Relaxed structures: Ni13Ga9 with Cu on 1 of 13 Ni sites

The cell and atoms relaxed within their starting symmetry. The learned potential PET-MAD chose the sites of any additives.

The crystal (CuGa9Ni12), relaxed in r2SCAN:
{"group": "P-1", "cell": {"a": 6.264, "b": 6.296, "c": 7.916, "alpha": 108.66, "beta": 107.16, "gamma": 102.94}, "sites": [["Cu", "1b", 0, 0, 0.5], ["Ga", "1e", 0.5, 0.5, 0], ["Ga", "2i", 0.169, 0.4579, 0.6219], ["Ga", "2i", 0.1701, 0.4442, 0.1884], ["Ga", "2i", 0.2633, 0.9843, 0.816], ["Ga", "2i", 0.2992, 0.0386, 0.3323], ["Ni", "1a", 0, 0, 0], ["Ni", "1h", 0.5, 0.5, 0.5], ["Ni", "2i", 0.0667, 0.2906, 0.8373], ["Ni", "2i", 0.2586, 0.7537, 0.0141], ["Ni", "2i", 0.2606, 0.7615, 0.499], ["Ni", "2i", 0.4422, 0.2367, 0.6781], ["Ni", "2i", 0.4535, 0.2309, 0.1619]]}
